Relaxed structures from a DFT study of C on O's site in free-standing monolayer SnO

They can include metastable forms and reference structures, such as a clean host or a free molecule. Learned potentials proposed many of the starting structures, and made any amorphous part.

A slab (CO49Sn50, charge +2), relaxed in r2SCAN+rVV10:
100
Lattice="18.7767 0 0 0 18.7767 0 0 0 18" pbc="T T F"
Sn 2.295 2.31 7.106
Sn 5.849 2.074 7.631
Sn 1.659 5.744 7.627
Sn 5.725 5.755 7.627
Sn 5.607 9.291 7.713
Sn 1.748 9.369 7.722
Sn 16.758 9.521 7.733
Sn 5.578 16.891 7.715
Sn 9.196 16.866 7.72
Sn 13.012 1.764 7.791
Sn 9.36 1.941 7.78
Sn 13.273 5.487 7.829
Sn 16.877 5.566 7.769
Sn 9.602 5.714 7.752
Sn 9.556 9.372 7.788
Sn 13.294 9.472 7.818
Sn 5.555 12.977 7.754
Sn 1.884 13.074 7.798
Sn 9.339 13.075 7.757
Sn 13.176 13.33 7.847
Sn 13.011 16.861 7.81
Sn 16.911 1.554 7.903
Sn 16.947 13.365 7.902
Sn 17.017 16.922 8.089
Sn 1.842 17.015 8.093
C 1.696 0.715 8.628
O 3.873 2.128 8.572
O 1.615 3.723 8.561
O 3.57 5.658 8.647
O 16.762 7.496 8.727
O 5.643 0.166 8.755
O 15.006 1.628 8.822
O 7.653 5.78 8.754
O 3.657 9.25 8.837
O 7.571 9.299 8.81
O 5.523 14.949 8.82
O 9.47 3.859 8.931
O 5.702 3.994 8.901
O 13.373 7.428 8.864
O 1.644 7.523 8.947
O 18.573 9.441 8.889
O 16.818 11.449 8.91
O 13.267 11.469 8.948
O 7.415 12.996 8.923
O 11.229 13.219 8.927
O 1.951 15.015 8.916
O 9.198 14.967 8.889
O 11.053 16.862 8.874
O 15.052 16.938 8.93
O 9.208 18.769 8.882
O 11.154 1.811 9.009
O 7.528 2.046 9.023
O 13.174 3.549 9.041
O 11.461 5.601 9.026
O 5.602 7.45 8.969
O 9.622 7.552 9.026
O 11.513 9.434 9.015
O 5.572 11.08 8.951
O 1.815 11.16 8.966
O 9.458 11.207 8.996
O 3.721 13.007 9.041
O 0.065 13.153 9.026
O 7.336 16.881 8.976
O 3.766 17.03 9.029
O 12.989 18.676 9.029
O 17.147 3.249 9.063
O 15.187 5.316 9.051
O 18.579 5.604 9.106
O 15.086 13.455 9.058
O 15.049 9.488 9.164
O 13.063 15.16 9.168
O 0.689 1.042 9.318
O 17.137 15.214 9.319
O 17.014 18.713 9.424
O 0.45 17.013 9.709
Sn 3.824 0.235 9.921
Sn 3.762 3.889 9.87
Sn 3.651 7.44 10.022
Sn 7.406 0.048 10.091
Sn 0.131 3.763 10.103
Sn 7.587 3.963 10.09
Sn 7.594 7.521 10.069
Sn 15.095 7.503 10.138
Sn 18.593 7.585 10.104
Sn 3.705 11.084 10.132
Sn 7.499 11.136 10.094
Sn 11.349 11.339 10.144
Sn 18.709 11.251 10.131
Sn 3.795 14.927 10.131
Sn 7.379 14.937 10.079
Sn 11.073 15.043 10.145
Sn 11.048 18.699 10.133
Sn 15.078 3.498 10.163
Sn 11.282 3.723 10.189
Sn 11.482 7.516 10.16
Sn 15.052 11.44 10.203
Sn 14.823 18.707 10.221
Sn 14.972 15.166 10.304
Sn 0.223 14.901 10.398
Sn 18.527 18.54 10.894

A slab (CO49Sn50, charge +2), relaxed in r2SCAN+rVV10:
100
Lattice="18.7767 0 0 0 18.7767 0 0 0 18" pbc="T T F"
Sn 2.022 2.349 7.137
Sn 5.642 1.913 7.638
Sn 5.689 5.565 7.607
Sn 1.74 5.888 7.604
Sn 9.52 1.903 7.708
Sn 9.56 5.48 7.712
Sn 13.254 5.586 7.722
Sn 16.829 5.776 7.667
Sn 5.766 9.22 7.719
Sn 1.957 9.38 7.739
Sn 13.041 9.523 7.744
Sn 16.81 9.599 7.682
Sn 9.326 16.968 7.708
Sn 13.328 1.722 7.795
Sn 9.385 9.338 7.761
Sn 2.087 12.956 7.776
Sn 5.615 13.127 7.794
Sn 16.912 13.183 7.841
Sn 9.221 13.251 7.782
Sn 13.018 13.263 7.838
Sn 5.484 17.121 7.77
Sn 1.764 16.775 7.861
Sn 13.163 16.792 7.878
Sn 17.002 1.581 8.029
Sn 16.987 16.789 8.137
O 3.508 1.885 8.599
O 1.64 3.921 8.568
C 0.518 1.504 8.656
O 16.949 3.627 8.734
O 7.597 5.437 8.738
O 3.643 5.659 8.663
O 7.535 1.94 8.767
O 5.507 3.72 8.848
O 13.164 7.559 8.81
O 16.793 7.713 8.77
O 18.75 9.505 8.777
O 5.728 11.14 8.8
O 2.066 14.911 8.809
O 7.391 17.104 8.842
O 9.415 0.07 8.898
O 11.435 1.816 8.88
O 13.382 3.636 8.878
O 11.465 5.505 8.939
O 5.737 7.296 8.912
O 9.502 7.338 8.856
O 3.904 9.205 8.875
O 14.912 9.58 8.89
O 9.249 11.317 8.865
O 0.196 13.012 8.858
O 14.984 13.232 8.935
O 5.428 15.279 8.88
O 11.202 16.888 8.899
O 9.543 3.668 9.037
O 15.113 5.659 8.975
O 18.585 5.774 8.963
O 1.793 7.577 8.993
O 7.585 9.222 9.019
O 11.195 9.428 8.997
O 2.077 11.13 9.03
O 12.993 11.42 8.988
O 16.874 11.376 9.039
O 11.063 13.273 8.957
O 9.194 15.163 8.951
O 3.44 17.308 8.972
O 13.201 18.632 9.039
O 5.543 0.21 9.064
O 15.161 1.641 9.131
O 7.337 13.271 9.061
O 15.09 16.76 9.129
O 3.913 13.056 9.167
O 17.086 14.909 9.238
O 13.064 15.024 9.198
O 0.997 0.572 9.358
O 0.268 16.753 9.426
O 17.024 18.554 9.544
Sn 3.606 3.819 9.851
Sn 18.723 3.867 9.92
Sn 7.557 3.712 10.036
Sn 3.809 7.392 10.043
Sn 14.987 7.646 10.037
Sn 7.535 0.133 10.074
Sn 3.685 0.298 10.082
Sn 11.454 3.659 10.117
Sn 15.138 3.733 10.097
Sn 7.615 7.298 10.061
Sn 11.333 7.455 10.072
Sn 18.645 7.682 10.059
Sn 0.054 11.208 10.107
Sn 7.484 11.212 10.114
Sn 11.116 11.347 10.127
Sn 14.928 11.355 10.143
Sn 7.361 15.212 10.104
Sn 11.256 18.751 10.11
Sn 3.939 11.065 10.154
Sn 3.769 14.984 10.169
Sn 11.075 15.091 10.185
Sn 0.209 14.696 10.256
Sn 14.962 14.914 10.312
Sn 14.93 18.635 10.381
Sn 18.588 18.217 10.863

A slab (CO49Sn50, charge +2, net moment 2 μB), relaxed in r2SCAN+rVV10:
100
Lattice="18.7767 0 0 0 18.7767 0 0 0 18" pbc="T T F"
Sn 2.091 2.019 7.213
Sn 5.892 2.083 7.336
Sn 5.697 5.711 7.408
Sn 9.245 16.84 7.378
Sn 13.032 1.845 7.503
Sn 9.429 1.989 7.452
Sn 1.649 5.611 7.451
Sn 9.584 5.788 7.501
Sn 5.561 9.287 7.52
Sn 1.812 9.387 7.459
Sn 16.822 9.539 7.489
Sn 9.299 13.03 7.527
Sn 13.058 16.827 7.504
Sn 5.561 16.924 7.458
Sn 13.304 5.568 7.612
Sn 16.908 5.564 7.58
Sn 9.472 9.344 7.592
Sn 13.288 9.439 7.594
Sn 5.527 13.038 7.581
Sn 1.964 13.19 7.616
Sn 13.132 13.218 7.56
Sn 16.935 13.323 7.627
Sn 16.904 1.596 7.764
Sn 17.013 16.883 7.898
Sn 1.776 17.029 7.897
O 3.909 2.122 8.268
O 9.291 -0.001 8.492
O 5.734 0.197 8.464
O 1.565 3.581 8.509
O 3.536 5.535 8.483
O 7.621 5.776 8.5
O 16.841 7.513 8.488
O 11.1 16.835 8.549
O 14.966 1.705 8.591
O 9.509 3.917 8.62
O 1.672 7.473 8.62
O 7.476 9.276 8.646
O 18.668 9.461 8.633
O 5.524 15.038 8.626
O 9.226 14.955 8.593
O 7.402 16.901 8.638
O 11.188 1.865 8.737
O 7.622 2.06 8.7
O 5.736 3.943 8.684
O 5.526 7.391 8.739
O 13.418 7.463 8.716
O 3.641 9.244 8.676
O 11.458 9.387 8.749
O 5.529 11.11 8.729
O 1.883 11.226 8.669
O 13.222 11.379 8.733
O 16.892 11.449 8.705
O 7.388 13.029 8.733
O 11.197 13.143 8.683
O 15.022 13.331 8.74
O 12.991 18.699 8.662
O 13.168 3.647 8.773
O 11.457 5.696 8.752
O 9.385 11.168 8.796
O 0.106 13.194 8.753
O 13.055 15.08 8.815
O 15.021 16.915 8.765
O 3.759 17.154 8.802
O 15.236 5.355 8.872
O 18.617 5.577 8.909
O 9.54 7.558 8.87
O 15.113 9.5 8.886
O 3.753 13.098 8.935
O 1.968 15.092 8.864
C 1.717 0.52 8.956
O 17.158 3.214 9.018
O 17.006 15.069 9.044
O 16.918 18.766 9.22
O 0.107 16.919 9.38
Sn 3.82 3.8 9.688
Sn 7.519 0.059 9.753
Sn 3.988 0.281 9.766
O 0.81 0.933 9.761
Sn 7.639 3.943 9.815
Sn 3.611 7.393 9.802
Sn 18.666 7.6 9.844
Sn 7.422 15.009 9.821
Sn 11.091 15.025 9.838
Sn 11.078 18.698 9.787
Sn 11.285 3.78 9.908
Sn 7.527 7.481 9.871
Sn 15.167 7.544 9.928
Sn 3.693 11.116 9.936
Sn 7.443 11.147 9.9
Sn 0.005 11.276 9.868
Sn 11.314 11.29 9.914
Sn 15.043 3.536 9.976
Sn 11.449 7.534 9.956
Sn 15.06 11.421 9.951
Sn 3.834 15.031 9.992
Sn 14.921 15.06 10.02
Sn 14.738 18.719 9.964
Sn 0.113 3.797 10.058
Sn 0.129 14.849 10.174
Sn 18.26 18.333 10.787

A slab (CO49Sn50), relaxed in r2SCAN+rVV10:
100
Lattice="18.7767 0 0 0 18.7767 0 0 0 18" pbc="T T F"
Sn 16.903 16.819 7.749
Sn 9.392 1.875 7.838
Sn 1.87 5.704 7.755
Sn 5.732 5.706 7.844
Sn 16.666 5.661 7.764
Sn 1.789 9.314 7.802
Sn 5.698 9.285 7.812
Sn 9.483 9.402 7.816
Sn 13.123 9.528 7.81
Sn 16.847 9.454 7.805
Sn 5.648 13.008 7.808
Sn 1.93 13.079 7.803
Sn 9.286 13.13 7.813
Sn 13.077 13.24 7.812
Sn 16.99 13.21 7.801
Sn 13.046 16.814 7.838
Sn 2.104 16.875 7.765
Sn 13.216 1.737 7.889
Sn 5.562 2.017 7.892
Sn 9.528 5.612 7.87
Sn 13.137 5.616 7.853
Sn 5.636 16.922 7.851
Sn 9.248 16.917 7.868
Sn 16.819 1.784 8.006
Sn 1.948 1.971 8.018
O 18.599 5.625 8.788
O 0.172 16.907 8.789
O 16.656 3.803 8.927
O 3.804 5.777 8.873
O 16.748 7.546 8.932
O 13.125 7.615 8.889
O 3.717 9.27 8.878
O 11.144 13.206 8.948
O 15.06 13.253 8.874
O 5.646 14.923 8.885
O 2.025 14.99 8.929
O 14.973 16.743 8.868
O 2.111 18.731 8.934
O 9.299 0.035 9.046
O 5.575 0.123 8.98
O 11.306 1.778 8.983
C 18.771 1.878 9.003
O 7.477 1.972 8.979
O 13.2 3.637 8.973
O 9.484 3.715 9.044
O 7.658 5.654 9.014
O 1.759 7.461 9.032
O 9.557 7.514 8.986
O 7.625 9.324 8.953
O 18.682 9.358 9.017
O 14.983 9.539 8.989
O 5.647 11.094 9.012
O 1.852 11.171 8.966
O 9.383 11.267 8.994
O 13.123 11.438 9.019
O 16.93 11.356 8.972
O 3.791 12.996 8.992
O 0.099 13.169 9.017
O 9.214 15.018 8.984
O 17.019 15.063 9.028
O 11.121 16.869 9.008
O 5.656 3.898 9.081
O 1.914 3.999 9.067
O 11.382 5.585 9.127
O 14.875 5.689 9.132
O 5.739 7.517 9.116
O 11.317 9.5 9.058
O 7.45 13.035 9.058
O 13.038 15.004 9.115
O 3.897 16.849 9.129
O 7.393 16.95 9.123
O 16.853 18.53 9.054
O 13.124 18.625 9.069
O 15.04 1.704 9.215
O 3.73 2.052 9.215
Sn 18.675 3.836 9.985
Sn 0.088 18.696 9.983
Sn 18.634 7.449 10.115
Sn 3.748 11.126 10.135
Sn 15.028 11.405 10.137
Sn 15.038 15.008 10.149
Sn 0.14 15.08 10.113
Sn 7.435 0.094 10.204
Sn 11.346 3.66 10.204
Sn 7.572 3.798 10.202
Sn 14.957 3.752 10.247
Sn 3.768 3.984 10.24
Sn 3.739 7.515 10.153
Sn 7.65 7.517 10.196
Sn 11.361 7.57 10.193
Sn 14.937 7.615 10.163
Sn 7.529 11.169 10.186
Sn 0.003 11.264 10.168
Sn 11.239 11.365 10.187
Sn 3.836 14.923 10.161
Sn 7.41 14.966 10.19
Sn 11.124 15.01 10.193
Sn 15.006 18.543 10.232
Sn 11.212 18.725 10.199
Sn 3.815 0.003 10.251

A slab (CO49Sn50, net moment 2 μB), relaxed in r2SCAN+rVV10:
100
Lattice="18.7767 0 0 0 18.7767 0 0 0 18" pbc="T T F"
Sn 16.904 1.791 7.824
Sn 1.87 1.938 7.823
Sn 5.672 5.652 7.839
Sn 16.744 5.829 7.763
Sn 1.842 5.867 7.761
Sn 5.793 9.277 7.841
Sn 9.465 9.3 7.827
Sn 13.018 9.466 7.838
Sn 5.767 13.064 7.838
Sn 9.31 13.217 7.828
Sn 12.973 13.247 7.844
Sn 2.043 16.701 7.773
Sn 16.922 16.662 7.773
Sn 13.089 16.879 7.842
Sn 13.321 1.772 7.873
Sn 9.39 1.888 7.888
Sn 5.457 1.99 7.872
Sn 9.498 5.462 7.884
Sn 13.191 5.574 7.851
Sn 1.885 9.43 7.869
Sn 16.785 9.543 7.869
Sn 2 13.006 7.873
Sn 16.888 13.115 7.874
Sn 5.603 16.961 7.853
Sn 9.28 17.074 7.884
O 16.808 3.885 8.754
O 1.976 18.632 8.779
O 11.395 1.815 8.942
O 7.384 1.96 8.939
O 1.812 4.056 8.895
O 3.738 5.815 8.884
O 18.618 5.812 8.911
O 13.084 7.532 8.917
O 3.861 9.327 8.929
O 9.387 11.255 8.874
O 14.905 13.206 8.929
O 5.712 15 8.913
O 0.156 16.713 8.904
O 15.016 16.714 8.891
O 16.953 18.459 8.923
O 5.454 0.124 9.011
C -0.001 1.866 9.049
O 13.337 3.641 9.012
O 7.589 5.52 8.99
O 9.524 7.341 8.978
O 16.757 7.703 9.024
O 14.847 9.54 9.016
O 18.71 9.498 8.977
O 5.817 11.127 8.994
O 12.957 11.397 8.999
O 3.942 13 9.019
O 0.07 13.054 8.975
O 2.033 14.839 9.041
O 9.253 15.183 8.963
O 11.177 17.016 9.003
O 5.509 3.85 9.084
O 11.398 5.462 9.076
O 14.984 5.732 9.093
O 5.768 7.459 9.096
O 1.807 7.621 9.1
O 7.687 9.249 9.055
O 11.226 9.383 9.129
O 7.556 13.136 9.135
O 11.079 13.265 9.064
O 16.956 14.915 9.117
O 12.988 15.066 9.094
O 3.816 16.802 9.097
O 7.392 17.076 9.086
O 13.255 18.688 9.08
O 9.321 0.139 9.173
O 15.203 1.738 9.157
O 3.571 2.011 9.154
O 9.459 3.635 9.182
O 1.976 11.203 9.15
O 16.804 11.346 9.154
Sn 18.689 3.883 9.9
Sn 0.085 18.635 9.914
Sn 3.651 0.003 10.181
Sn 11.302 0.035 10.221
Sn 7.372 0.148 10.224
Sn 11.413 3.621 10.225
Sn 7.47 3.732 10.221
Sn 15.143 3.751 10.174
Sn 3.618 3.944 10.175
Sn 7.651 7.394 10.207
Sn 11.316 7.437 10.201
Sn 3.797 7.543 10.181
Sn 14.905 7.625 10.191
Sn 18.665 7.627 10.176
Sn 3.922 11.156 10.196
Sn 7.627 11.186 10.193
Sn 0.002 11.274 10.239
Sn 11.145 11.33 10.195
Sn 14.855 11.379 10.198
Sn 0.111 14.913 10.181
Sn 3.891 14.911 10.196
Sn 14.961 14.987 10.186
Sn 7.471 15.09 10.201
Sn 11.113 15.131 10.209
Sn 15.139 18.584 10.184

A slab (CO49Sn50, charge +1, net moment 1 μB), relaxed in r2SCAN+rVV10:
100
Lattice="18.7767 0 0 0 18.7767 0 0 0 18" pbc="T T F"
Sn 1.869 5.911 7.73
Sn 16.917 16.622 7.728
Sn 16.853 1.787 7.826
Sn 1.923 1.984 7.825
Sn 5.723 5.668 7.832
Sn 16.671 5.87 7.755
Sn 5.806 9.266 7.848
Sn 9.485 9.319 7.841
Sn 9.289 13.223 7.84
Sn 12.978 13.268 7.848
Sn 2.095 16.661 7.755
Sn 13.063 16.861 7.83
Sn 13.291 1.742 7.873
Sn 9.387 1.871 7.887
Sn 5.485 2.009 7.876
Sn 9.53 5.468 7.895
Sn 13.171 5.579 7.867
Sn 1.872 9.419 7.882
Sn 13.019 9.493 7.855
Sn 16.764 9.555 7.888
Sn 2.007 12.965 7.889
Sn 5.749 13.043 7.855
Sn 16.909 13.103 7.882
Sn 5.593 16.953 7.868
Sn 9.246 17.06 7.895
O 16.765 3.861 8.707
O 2.006 18.683 8.694
O 3.749 5.823 8.837
O 15.041 16.708 8.834
O 11.391 1.781 8.94
O 7.384 1.961 8.944
O 1.804 4.082 8.866
O 18.561 5.794 8.89
O 13.083 7.538 8.919
O 3.852 9.295 8.927
O 9.387 11.273 8.898
O 14.933 13.234 8.932
O 5.678 14.996 8.924
O 0.219 16.744 8.909
O 16.977 18.459 8.855
O 5.434 0.147 9.016
C 0 1.886 8.971
O 13.333 3.603 9.012
O 7.626 5.524 9.001
O 9.556 7.353 8.985
O 16.727 7.699 9.034
O 18.692 9.479 9.004
O 5.807 11.102 9.013
O 12.97 11.434 9.015
O 0.083 13.038 9.009
O 2.039 14.825 9.026
O 9.22 15.183 8.994
O 11.157 17.004 8.994
O 15.208 1.7 9.147
O 3.568 2.059 9.146
O 5.533 3.868 9.089
O 11.411 5.451 9.119
O 14.963 5.717 9.128
O 5.788 7.448 9.117
O 1.782 7.591 9.11
O 7.702 9.249 9.061
O 14.838 9.555 9.054
O 3.931 12.972 9.057
O 11.079 13.292 9.055
O 17.005 14.937 9.103
O 13 15.085 9.12
O 3.795 16.815 9.129
O 7.357 17.078 9.112
O 13.252 18.659 9.088
O 9.303 0.127 9.189
O 9.473 3.616 9.183
O 11.243 9.412 9.16
O 1.97 11.17 9.177
O 16.806 11.348 9.175
O 7.527 13.13 9.156
Sn 18.662 3.894 9.748
Sn 0.116 18.653 9.74
Sn 3.654 0.012 10.178
Sn 11.282 0.008 10.232
Sn 7.366 0.151 10.245
Sn 11.407 3.595 10.243
Sn 7.499 3.739 10.234
Sn 15.11 3.746 10.181
Sn 3.651 3.994 10.167
Sn 7.682 7.401 10.224
Sn 3.812 7.531 10.181
Sn 11.326 7.458 10.227
Sn 14.879 7.641 10.218
Sn 18.642 7.627 10.187
Sn 3.924 11.119 10.222
Sn 7.625 11.178 10.215
Sn 11.15 11.364 10.215
Sn 14.853 11.408 10.222
Sn 0.135 14.895 10.19
Sn 3.884 14.889 10.218
Sn 14.975 15 10.181
Sn 7.442 15.078 10.228
Sn 11.101 15.133 10.224
Sn 15.133 18.539 10.163
Sn -0.001 11.258 10.272

A slab (CO49Sn50, net moment 2 μB), relaxed in HSE06:
100
Lattice="18.8887 0 0 0 18.8887 0 0 0 18" pbc="T T F"
Sn 13.4 1.768 7.848
Sn 16.999 1.811 7.785
Sn 1.892 1.947 7.786
Sn 5.493 2.011 7.849
Sn 13.274 5.607 7.844
Sn 5.712 5.695 7.83
Sn 1.849 5.907 7.764
Sn 16.837 5.859 7.768
Sn 9.532 9.361 7.833
Sn 13.101 9.53 7.847
Sn 9.359 13.288 7.831
Sn 13.054 13.332 7.849
Sn 2.062 16.8 7.778
Sn 17.035 16.753 7.769
Sn 13.167 16.97 7.826
Sn 5.63 17.055 7.846
Sn 9.445 1.895 7.864
Sn 9.568 5.498 7.872
Sn 5.829 9.325 7.854
Sn 1.889 9.478 7.887
Sn 16.882 9.602 7.884
Sn 2.015 13.072 7.889
Sn 5.796 13.128 7.85
Sn 16.999 13.195 7.886
Sn 9.323 17.168 7.869
O 16.897 3.896 8.734
O 2 18.753 8.753
O 11.467 1.811 8.908
O 7.425 1.977 8.909
O 1.818 4.094 8.883
O 18.704 5.83 8.922
O 3.761 5.862 8.855
O 13.164 7.578 8.905
O 3.881 9.366 8.934
O 9.446 11.323 8.876
O 15 13.299 8.927
O 5.743 15.082 8.904
O 9.292 15.274 8.949
O 0.185 16.825 8.919
O 15.115 16.8 8.852
O 17.067 18.555 8.9
O 5.48 0.134 8.977
C 0.001 1.878 8.982
O 13.423 3.644 8.978
O 7.651 5.553 8.967
O 9.6 7.381 8.963
O 16.849 7.752 9.018
O 7.746 9.297 9.046
O 14.93 9.604 9.024
O 18.814 9.554 8.988
O 5.853 11.174 9.002
O 13.037 11.481 8.997
O 0.078 13.123 8.984
O 3.971 13.063 9.029
O 11.14 13.354 9.049
O 2.053 14.917 9.035
O 11.232 17.114 8.97
O 13.337 18.783 9.049
O 9.367 0.139 9.138
O 15.3 1.729 9.122
O 3.591 2.039 9.123
O 9.524 3.648 9.147
O 5.544 3.884 9.053
O 11.479 5.484 9.06
O 15.069 5.762 9.083
O 5.814 7.498 9.097
O 1.8 7.657 9.102
O 11.302 9.447 9.126
O 7.595 13.204 9.131
O 17.08 15.009 9.111
O 13.062 15.163 9.088
O 3.841 16.9 9.087
O 7.423 17.181 9.067
O 1.991 11.258 9.157
O 16.901 11.419 9.155
Sn 18.799 3.884 9.848
Sn 0.091 18.766 9.858
Sn 3.68 0.017 10.145
Sn 15.225 3.754 10.14
Sn 3.645 3.969 10.138
Sn 15.235 18.69 10.14
Sn 11.364 0.027 10.176
Sn 7.413 0.153 10.183
Sn 11.484 3.628 10.184
Sn 7.523 3.755 10.179
Sn 7.711 7.432 10.185
Sn 11.392 7.481 10.18
Sn 3.821 7.575 10.165
Sn 14.991 7.665 10.175
Sn 18.764 7.664 10.17
Sn 3.945 11.209 10.193
Sn 7.676 11.244 10.182
Sn 0.001 11.338 10.236
Sn 11.216 11.407 10.181
Sn 14.945 11.456 10.189
Sn 0.124 15.001 10.174
Sn 3.917 14.999 10.181
Sn 15.055 15.087 10.162
Sn 7.509 15.177 10.178
Sn 11.172 15.226 10.181

A slab (CO49Sn50, charge -1, net moment 1 μB), relaxed in r2SCAN+rVV10:
100
Lattice="18.7767 0 0 0 18.7767 0 0 0 18" pbc="T T F"
Sn 16.692 5.645 7.762
Sn 1.849 5.681 7.776
Sn 1.797 9.31 7.797
Sn 5.703 9.286 7.82
Sn 9.488 9.399 7.823
Sn 16.843 9.445 7.796
Sn 13.117 9.524 7.811
Sn 5.658 13.011 7.808
Sn 1.933 13.086 7.795
Sn 9.291 13.139 7.821
Sn 13.08 13.249 7.819
Sn 16.985 13.22 7.799
Sn 2.084 16.891 7.761
Sn 16.933 16.853 7.774
Sn 13.236 1.737 7.897
Sn 16.863 1.784 7.934
Sn 9.39 1.876 7.867
Sn 1.916 1.979 7.937
Sn 5.544 2.021 7.898
Sn 9.525 5.603 7.885
Sn 13.147 5.603 7.856
Sn 5.728 5.705 7.855
Sn 13.057 16.827 7.85
Sn 5.626 16.932 7.854
Sn 9.254 16.93 7.881
O 18.601 5.647 8.793
O 0.178 16.89 8.796
O 16.646 3.809 8.887
O 3.817 5.785 8.879
O 13.115 7.614 8.886
O 16.744 7.561 8.933
O 3.73 9.28 8.879
O 15.053 13.252 8.88
O 5.657 14.921 8.883
O 2.031 14.972 8.928
O 14.968 16.748 8.876
O 2.131 18.73 8.885
O 5.575 0.113 8.979
O 11.303 1.786 9.007
C 0.001 1.882 9.005
O 7.477 1.966 9.008
O 13.2 3.644 8.978
O 7.66 5.662 9.032
O 1.774 7.474 9.031
O 9.559 7.514 8.99
O 7.635 9.329 8.96
O 18.689 9.367 8.984
O 14.97 9.54 8.976
O 5.663 11.099 9.012
O 1.861 11.176 8.96
O 9.389 11.271 8.991
O 13.116 11.438 9.015
O 16.918 11.352 8.961
O 3.805 12.993 8.975
O 0.091 13.161 8.989
O 11.145 13.209 8.955
O 9.219 15.022 8.989
O 17.01 15.059 9.028
O 11.124 16.87 9.023
O 9.302 0.032 9.065
O 9.478 3.719 9.064
O 5.666 3.904 9.079
O 1.919 4.024 9.101
O 11.379 5.584 9.127
O 14.877 5.699 9.125
O 5.748 7.53 9.121
O 11.314 9.5 9.065
O 7.462 13.039 9.059
O 13.037 15.004 9.12
O 3.895 16.837 9.125
O 7.396 16.949 9.12
O 16.861 18.514 9.094
O 13.118 18.627 9.076
O 15.036 1.704 9.206
O 3.742 2.056 9.207
Sn 18.679 3.806 10.061
Sn 18.636 7.439 10.105
Sn 3.75 11.131 10.125
Sn 0.002 11.263 10.142
Sn 15.03 11.402 10.126
Sn 15.049 15.022 10.149
Sn 0.144 15.094 10.105
Sn 0.098 18.733 10.057
Sn 3.78 0.031 10.224
Sn 7.421 0.093 10.209
Sn 11.357 3.66 10.21
Sn 14.996 3.728 10.224
Sn 7.558 3.798 10.213
Sn 3.748 3.967 10.239
Sn 3.735 7.512 10.15
Sn 7.652 7.519 10.2
Sn 11.365 7.56 10.19
Sn 14.942 7.607 10.153
Sn 7.535 11.173 10.183
Sn 11.242 11.368 10.184
Sn 3.833 14.926 10.151
Sn 7.41 14.976 10.186
Sn 11.13 15.017 10.196
Sn 15.034 18.568 10.236
Sn 11.225 18.731 10.21

A slab (CO49Sn50, charge -2), relaxed in r2SCAN+rVV10:
100
Lattice="18.7767 0 0 0 18.7767 0 0 0 18" pbc="T T F"
Sn 1.92 5.813 7.783
Sn 16.822 5.806 7.78
Sn 9.4 9.291 7.842
Sn 1.942 9.441 7.835
Sn 5.822 9.369 7.839
Sn 12.96 9.405 7.828
Sn 16.817 9.461 7.83
Sn 1.962 13.066 7.837
Sn 5.81 13.13 7.837
Sn 16.84 13.086 7.831
Sn 9.372 13.249 7.842
Sn 12.958 13.164 7.831
Sn 1.951 16.729 7.786
Sn 16.862 16.72 7.782
Sn 1.751 1.891 7.878
Sn 5.385 1.897 7.891
Sn 9.388 1.873 7.908
Sn 13.392 1.856 7.885
Sn 17.025 1.871 7.875
Sn 9.407 5.44 7.9
Sn 5.618 5.598 7.871
Sn 13.172 5.585 7.865
Sn 5.595 16.948 7.873
Sn 13.168 16.931 7.865
Sn 9.368 17.09 7.9
O 18.754 5.981 8.711
O 0.022 16.555 8.721
O 9.387 11.271 8.841
O 11.384 1.86 8.946
O 1.888 4.04 8.927
O 16.862 4.015 8.904
O 3.931 9.448 8.913
O 14.836 9.489 8.917
O 18.764 9.465 8.9
O 3.937 13.041 8.931
O 0.015 13.059 8.904
O 14.851 13.08 8.904
O 1.911 18.525 8.905
O 16.89 18.499 8.92
O 7.395 1.887 8.951
O 13.301 3.703 9.049
O 7.494 5.486 9.036
O 11.321 5.478 9.048
O 9.412 7.317 8.988
O 5.777 7.522 8.996
O 13.014 7.538 8.954
O 5.871 11.243 9.006
O 12.904 11.292 8.998
O 5.752 14.997 8.965
O 13.009 15.009 8.992
O 9.364 15.219 8.995
O 11.29 17.043 9.026
O 7.45 17.053 9.048
O 13.297 0.012 9.066
O 5.47 0.052 9.059
O 5.487 3.739 9.072
O 3.828 5.788 9.053
O 14.934 5.774 9.084
O 1.974 7.675 9.08
O 16.763 7.686 9.059
O 7.671 9.31 9.122
O 11.13 9.333 9.126
O 1.969 11.248 9.094
O 16.809 11.276 9.088
O 7.642 13.206 9.128
O 11.108 13.229 9.113
O 2.009 14.844 9.062
O 16.807 14.851 9.074
O 14.959 16.742 9.051
O 3.833 16.76 9.095
O 9.376 0.111 9.185
C -0.002 1.882 9.189
O 3.557 1.903 9.176
O 15.218 1.857 9.172
O 9.403 3.636 9.182
Sn 18.755 7.576 10.113
Sn 14.861 11.285 10.143
Sn 0.019 14.951 10.116
Sn 7.385 0.105 10.22
Sn 11.376 0.084 10.215
Sn 11.392 3.645 10.216
Sn 7.407 3.665 10.22
Sn 15.173 3.818 10.208
Sn 18.763 3.814 10.157
Sn 3.596 3.851 10.212
Sn 7.574 7.397 10.205
Sn 11.24 7.406 10.197
Sn 3.852 7.604 10.181
Sn 14.906 7.618 10.175
Sn 3.915 11.243 10.152
Sn -0.001 11.261 10.158
Sn 7.656 11.257 10.199
Sn 11.122 11.282 10.194
Sn 3.863 14.915 10.185
Sn 14.93 14.924 10.176
Sn 7.533 15.129 10.202
Sn 11.21 15.137 10.2
Sn 0.01 18.727 10.158
Sn 3.597 18.719 10.214
Sn 15.184 18.684 10.208
